Relaxed surfaces of NbNi3 (I4/mmm)

Miller indices refer to the conventional cell with roughly a = 3.6 Å, c = 7.4 Å. A slab's termination, or an adsorbate's site, needn't be the most stable one. Unless it was free, the lattice is the bulk crystal's, which may come from another functional.

A (112) slab with C added as an adsorbate (CNb8Ni24), relaxed in RPBE with the first 16 atoms held:
33
Lattice="4.5798 5.187 0 -4.5798 5.187 0 0 0 21.1927" pbc="T T F"
Ni -3.092 5.187 6.125
Ni 1.488 5.187 6.125
Ni -0.797 1.25 6.189
Nb 1.472 2.593 6.229
Ni -0.797 3.937 6.189
Ni -0.797 6.437 6.189
Nb 1.472 7.78 6.229
Ni -0.797 9.124 6.189
Nb -4.549 5.187 8.214
Nb 0.031 5.187 8.214
Ni 0 2.593 8.255
Ni -2.292 3.879 8.299
Ni 2.287 3.879 8.299
Ni -2.292 6.495 8.299
Ni 2.287 6.495 8.299
Ni 0 7.78 8.255
Ni 0.812 1.313 10.391
Nb -1.508 2.618 10.444
Ni 0.837 3.925 10.416
Ni -1.484 5.187 10.405
Ni 0.837 6.449 10.416
Nb -1.508 7.756 10.444
Ni 0.812 9.061 10.391
Ni 3.17 5.187 10.529
Ni 1.64 2.611 12.526
Ni -0.681 3.976 12.472
Nb -3.097 5.187 12.474
Ni -0.681 6.398 12.472
Ni 1.64 7.763 12.526
Ni -0.61 1.67 12.61
Nb 1.772 5.187 12.575
Ni -0.61 8.704 12.61
C 3.924 5.187 13.218

A (112) slab with C added as an adsorbate (CNb8Ni24), relaxed in RPBE with the first 16 atoms held:
33
Lattice="4.5798 5.187 0 -4.5798 5.187 0 0 0 21.1927" pbc="T T F"
Ni -3.092 5.187 6.125
Ni 1.488 5.187 6.125
Ni -0.797 1.25 6.189
Nb 1.472 2.593 6.229
Ni -0.797 3.937 6.189
Ni -0.797 6.437 6.189
Nb 1.472 7.78 6.229
Ni -0.797 9.124 6.189
Nb -4.549 5.187 8.214
Nb 0.031 5.187 8.214
Ni 0 2.593 8.255
Ni -2.292 3.879 8.299
Ni 2.287 3.879 8.299
Ni -2.292 6.495 8.299
Ni 2.287 6.495 8.299
Ni 0 7.78 8.255
Ni 0.808 1.257 10.358
Ni 0.808 3.93 10.358
Ni -1.456 5.202 10.427
Ni 3.123 5.172 10.427
Ni 0.838 6.473 10.424
Ni 0.838 9.088 10.424
Nb -1.492 2.594 10.513
Nb -1.526 7.781 10.488
Ni 1.037 2.593 12.443
Nb 1.685 5.056 12.501
Nb -2.895 5.317 12.501
Ni -0.525 6.503 12.535
Ni -0.524 9.06 12.534
Ni -0.813 1.178 12.563
Ni -0.812 4.01 12.563
Ni 1.658 7.78 12.556
C -1.82 7.783 12.918

A (112) slab with C added as an adsorbate (CNb8Ni24), relaxed in RPBE with the first 16 atoms held:
33
Lattice="4.5798 5.187 0 -4.5798 5.187 0 0 0 21.1927" pbc="T T F"
Ni -3.092 5.187 6.125
Ni 1.488 5.187 6.125
Ni -0.797 1.25 6.189
Nb 1.472 2.593 6.229
Ni -0.797 3.937 6.189
Ni -0.797 6.437 6.189
Nb 1.472 7.78 6.229
Ni -0.797 9.124 6.189
Nb -4.549 5.187 8.214
Nb 0.031 5.187 8.214
Ni 0 2.593 8.255
Ni -2.292 3.879 8.299
Ni 2.287 3.879 8.299
Ni -2.292 6.495 8.299
Ni 2.287 6.495 8.299
Ni 0 7.78 8.255
Ni 0.819 1.289 10.42
Nb -1.524 2.593 10.437
Ni 0.819 3.898 10.42
Ni -1.47 5.182 10.44
Ni 3.11 5.192 10.44
Ni 0.822 6.459 10.395
Ni 0.822 9.102 10.395
Nb -1.486 7.78 10.466
Nb -2.919 5.164 12.47
Nb 1.661 5.21 12.47
Ni -0.665 6.512 12.501
Ni 1.584 7.78 12.513
Ni -0.665 9.049 12.501
Ni -0.644 1.313 12.58
Ni -0.644 3.874 12.58
Ni 1.685 2.593 12.747
C 0.093 2.593 13.61

A (112) slab with O added as an adsorbate (Nb8Ni24O), relaxed in RPBE with the first 16 atoms held:
33
Lattice="4.5798 5.187 0 -4.5798 5.187 0 0 0 21.1927" pbc="T T F"
Ni -3.092 5.187 6.125
Ni 1.488 5.187 6.125
Ni -0.797 1.25 6.189
Nb 1.472 2.593 6.229
Ni -0.797 3.937 6.189
Ni -0.797 6.437 6.189
Nb 1.472 7.78 6.229
Ni -0.797 9.124 6.189
Nb -4.549 5.187 8.214
Nb 0.031 5.187 8.214
Ni 0 2.593 8.255
Ni -2.292 3.879 8.299
Ni 2.287 3.879 8.299
Ni -2.292 6.495 8.299
Ni 2.287 6.495 8.299
Ni 0 7.78 8.255
Ni 0.814 1.266 10.402
Ni 0.824 3.899 10.405
Ni -1.45 5.193 10.414
Ni 3.129 5.206 10.433
Ni 0.831 6.475 10.377
Ni 0.81 9.095 10.381
Nb -1.493 2.607 10.489
Nb -1.511 7.779 10.474
Ni -0.712 3.879 12.505
Nb 1.646 5.182 12.455
Ni -0.615 6.502 12.458
Ni 1.614 7.787 12.549
Ni -0.672 9.006 12.452
Ni -0.743 1.296 12.588
Ni 1.601 2.67 12.627
Nb -2.942 5.172 12.578
O 0.847 1.193 13.788

A (112) slab with O added as an adsorbate (Nb8Ni24O), relaxed in RPBE with the first 16 atoms held:
33
Lattice="4.5798 5.187 0 -4.5798 5.187 0 0 0 21.1927" pbc="T T F"
Ni -3.092 5.187 6.125
Ni 1.488 5.187 6.125
Ni -0.797 1.25 6.189
Nb 1.472 2.593 6.229
Ni -0.797 3.937 6.189
Ni -0.797 6.437 6.189
Nb 1.472 7.78 6.229
Ni -0.797 9.124 6.189
Nb -4.549 5.187 8.214
Nb 0.031 5.187 8.214
Ni 0 2.593 8.255
Ni -2.292 3.879 8.299
Ni 2.287 3.879 8.299
Ni -2.292 6.495 8.299
Ni 2.287 6.495 8.299
Ni 0 7.78 8.255
Ni 0.801 6.481 10.341
Ni 0.828 1.298 10.416
Ni 0.83 3.91 10.411
Ni -1.465 5.181 10.425
Ni 3.107 5.173 10.436
Ni 0.793 9.086 10.42
Nb -1.509 2.587 10.46
Nb -1.499 7.764 10.466
Ni -0.668 1.356 12.462
Ni -0.71 3.842 12.482
Nb -2.932 5.16 12.451
Ni -0.613 6.457 12.466
Ni 1.64 2.511 12.628
Nb 1.675 5.205 12.556
Ni 1.626 7.767 12.559
Ni -0.615 9.003 12.589
O 2.396 3.908 13.773

A (112) slab with O added as an adsorbate (Nb8Ni24O), relaxed in RPBE with the first 16 atoms held:
33
Lattice="4.5798 5.187 0 -4.5798 5.187 0 0 0 21.1927" pbc="T T F"
Ni -3.092 5.187 6.125
Ni 1.488 5.187 6.125
Ni -0.797 1.25 6.189
Nb 1.472 2.593 6.229
Ni -0.797 3.937 6.189
Ni -0.797 6.437 6.189
Nb 1.472 7.78 6.229
Ni -0.797 9.124 6.189
Nb -4.549 5.187 8.214
Nb 0.031 5.187 8.214
Ni 0 2.593 8.255
Ni -2.292 3.879 8.299
Ni 2.287 3.879 8.299
Ni -2.292 6.495 8.299
Ni 2.287 6.495 8.299
Ni 0 7.78 8.255
Ni 0.809 1.274 10.402
Ni 0.826 3.905 10.384
Ni -1.436 5.187 10.404
Ni 3.119 5.187 10.424
Ni 0.826 6.469 10.384
Ni 0.809 9.1 10.402
Nb -1.495 2.602 10.464
Nb -1.495 7.772 10.464
Nb 1.635 5.187 12.445
Ni -0.684 1.355 12.462
Ni 1.634 2.621 12.516
Ni -0.654 3.849 12.485
Ni -0.654 6.525 12.485
Ni 1.634 7.753 12.516
Ni -0.684 9.019 12.462
Nb -2.936 5.187 12.801
O -3.53 5.187 14.441
